Relaxed structures from a DFT study of Mo(NH2)(HF)F3 adsorbed on Mo/N-terminated β-Mo2N(001)

They can include metastable forms and reference structures, such as a clean host or a free molecule. Learned potentials proposed many of the starting structures, and made any amorphous part.

A slab (F4H3Mo73N37, net moment 0.9 μB), relaxed in rev-vdW-DF2 with the first 72 atoms held:
117
Lattice="12.0037 0 0 -3.0009 9.0027 0 0 0 27.5" pbc="T T F"
Mo 1.511 1.5 6
Mo 7.512 1.5 6
Mo -1.49 4.501 6
Mo 4.511 4.501 6
Mo 1.51 7.502 6
Mo 7.512 7.502 6
N 0.01 0 6.094
N 6.012 0 6.094
N 3.011 3.001 6.094
N 9.013 3.001 6.094
N 0.01 6.002 6.094
N 6.012 6.002 6.094
Mo 4.511 1.5 6.189
Mo 10.513 1.5 6.189
Mo 1.511 4.501 6.189
Mo 7.512 4.501 6.189
Mo -1.49 7.502 6.189
Mo 4.511 7.502 6.189
Mo 3.011 0 7.997
Mo 9.013 0 7.997
Mo 0.01 3.001 7.997
Mo 6.012 3.001 7.997
Mo 3.011 6.002 7.997
Mo 9.013 6.002 7.997
N 1.511 1.5 8.091
N 7.512 1.5 8.091
N -1.49 4.501 8.091
N 4.511 4.501 8.091
N 1.51 7.502 8.091
N 7.512 7.502 8.091
Mo 0.01 0 8.185
Mo 6.012 0 8.185
Mo 3.011 3.001 8.185
Mo 9.013 3.001 8.185
Mo 0.01 6.002 8.185
Mo 6.012 6.002 8.185
Mo 4.511 1.5 9.993
Mo 10.513 1.5 9.993
Mo 1.511 4.501 9.993
Mo 7.512 4.501 9.993
Mo -1.49 7.502 9.993
Mo 4.511 7.502 9.993
N 3.011 0 10.088
N 9.013 0 10.088
N 0.01 3.001 10.088
N 6.012 3.001 10.088
N 3.011 6.002 10.088
N 9.013 6.002 10.088
Mo 1.511 1.5 10.182
Mo 7.512 1.5 10.182
Mo -1.49 4.501 10.182
Mo 4.511 4.501 10.182
Mo 1.51 7.502 10.182
Mo 7.512 7.502 10.182
Mo 0.01 0 11.99
Mo 6.012 0 11.99
Mo 3.011 3.001 11.99
Mo 9.013 3.001 11.99
Mo 0.01 6.002 11.99
Mo 6.012 6.002 11.99
N 4.511 1.5 12.084
N 10.513 1.5 12.084
N 1.511 4.501 12.084
N 7.512 4.501 12.084
N -1.49 7.502 12.084
N 4.511 7.502 12.084
Mo 3.011 0 12.178
Mo 9.013 0 12.178
Mo 0.01 3.001 12.178
Mo 6.012 3.001 12.178
Mo 3.011 6.002 12.178
Mo 9.013 6.002 12.178
N 6.006 0.005 14.043
N 3.001 3.019 14.049
N 6.017 5.998 14.043
Mo 7.502 1.48 14.149
N 9.024 2.986 14.05
N 0.011 6.007 14.053
Mo 1.518 7.524 14.15
Mo 7.498 7.488 14.147
N -2.991 9 14.053
Mo 1.502 1.504 14.152
Mo 4.506 1.522 14.249
Mo -1.483 4.496 14.153
Mo 1.469 4.47 14.248
Mo 4.527 4.517 14.153
Mo 10.544 1.522 14.254
Mo 7.516 4.48 14.251
Mo -1.486 7.506 14.259
Mo 4.528 7.519 14.254
Mo 0.051 0.012 16.046
Mo 0.013 3.005 15.973
Mo 2.996 2.954 16.038
Mo 6.014 3.001 15.968
Mo 9.017 3.042 16.039
Mo -0.035 5.979 16.047
Mo 9.021 6.011 15.969
Mo 0.002 8.998 15.977
Mo 3.023 6.023 16.079
Mo 5.942 6.049 16.115
Mo 3.071 8.946 16.114
Mo 6.006 8.989 16.052
N 7.516 1.548 16.268
N 4.506 4.435 16.276
N 1.439 7.513 16.265
N 7.569 7.489 16.259
N 1.498 1.508 16.353
N -1.49 4.489 16.353
Mo 4.505 7.496 17.971
N 3.051 6.055 18.227
F 5.94 6.062 18.23
F 3.082 8.941 18.229
F 5.984 8.962 18.214
H 3.347 5.172 18.658
H 2.169 6.359 18.656
H 5.65 8.636 19.957
F 5.025 8.016 20.323

A slab (F4H3Mo73N37, net moment 0.9 μB), relaxed in rev-vdW-DF2 with the first 72 atoms held:
117
Lattice="12.0037 0 0 -3.0009 9.0027 0 0 0 27.5" pbc="T T F"
Mo 1.511 1.5 6
Mo 7.512 1.5 6
Mo -1.49 4.501 6
Mo 4.511 4.501 6
Mo 1.51 7.502 6
Mo 7.512 7.502 6
N 0.01 0 6.094
N 6.012 0 6.094
N 3.011 3.001 6.094
N 9.013 3.001 6.094
N 0.01 6.002 6.094
N 6.012 6.002 6.094
Mo 4.511 1.5 6.189
Mo 10.513 1.5 6.189
Mo 1.511 4.501 6.189
Mo 7.512 4.501 6.189
Mo -1.49 7.502 6.189
Mo 4.511 7.502 6.189
Mo 3.011 0 7.997
Mo 9.013 0 7.997
Mo 0.01 3.001 7.997
Mo 6.012 3.001 7.997
Mo 3.011 6.002 7.997
Mo 9.013 6.002 7.997
N 1.511 1.5 8.091
N 7.512 1.5 8.091
N -1.49 4.501 8.091
N 4.511 4.501 8.091
N 1.51 7.502 8.091
N 7.512 7.502 8.091
Mo 0.01 0 8.185
Mo 6.012 0 8.185
Mo 3.011 3.001 8.185
Mo 9.013 3.001 8.185
Mo 0.01 6.002 8.185
Mo 6.012 6.002 8.185
Mo 4.511 1.5 9.993
Mo 10.513 1.5 9.993
Mo 1.511 4.501 9.993
Mo 7.512 4.501 9.993
Mo -1.49 7.502 9.993
Mo 4.511 7.502 9.993
N 3.011 0 10.088
N 9.013 0 10.088
N 0.01 3.001 10.088
N 6.012 3.001 10.088
N 3.011 6.002 10.088
N 9.013 6.002 10.088
Mo 1.511 1.5 10.182
Mo 7.512 1.5 10.182
Mo -1.49 4.501 10.182
Mo 4.511 4.501 10.182
Mo 1.51 7.502 10.182
Mo 7.512 7.502 10.182
Mo 0.01 0 11.99
Mo 6.012 0 11.99
Mo 3.011 3.001 11.99
Mo 9.013 3.001 11.99
Mo 0.01 6.002 11.99
Mo 6.012 6.002 11.99
N 4.511 1.5 12.084
N 10.513 1.5 12.084
N 1.511 4.501 12.084
N 7.512 4.501 12.084
N -1.49 7.502 12.084
N 4.511 7.502 12.084
Mo 3.011 0 12.178
Mo 9.013 0 12.178
Mo 0.01 3.001 12.178
Mo 6.012 3.001 12.178
Mo 3.011 6.002 12.178
Mo 9.013 6.002 12.178
N 6.004 0.007 14.044
N 6.013 6.002 14.027
N 3 3.018 14.052
N 9.023 2.985 14.051
N 0.011 6.005 14.054
N -2.992 8.999 14.055
Mo 1.504 1.505 14.155
Mo 4.504 1.52 14.249
Mo 7.507 1.479 14.15
Mo -1.48 4.492 14.154
Mo 4.524 4.53 14.156
Mo 7.518 4.484 14.249
Mo 1.522 7.516 14.151
Mo 7.492 7.483 14.155
Mo 10.549 1.526 14.25
Mo 1.476 4.475 14.251
Mo -1.491 7.504 14.26
Mo 4.512 7.503 14.255
Mo 0.045 0.016 16.049
Mo 0.011 3 15.973
Mo 3.002 2.963 16.043
Mo 6.014 2.996 15.96
Mo 9.015 3.043 16.041
Mo -0.031 5.99 16.048
Mo 9.029 6.005 15.97
Mo 0.001 8.998 15.972
Mo 3.033 6.032 16.064
Mo 5.962 6.043 16.143
Mo 3.048 8.971 16.104
Mo 5.988 8.973 16.063
N 7.518 1.553 16.271
N 4.508 4.441 16.276
N 1.447 7.512 16.265
N 7.58 7.489 16.269
N 1.504 1.509 16.352
N -1.482 4.489 16.352
Mo 4.514 7.5 17.971
F 3.077 6.081 18.197
F 5.943 8.927 18.197
N 5.966 6.039 18.276
F 3.041 8.983 18.259
H 5.644 5.179 18.733
H 6.83 6.355 18.729
H 3.398 8.616 19.946
F 4.019 7.995 20.325
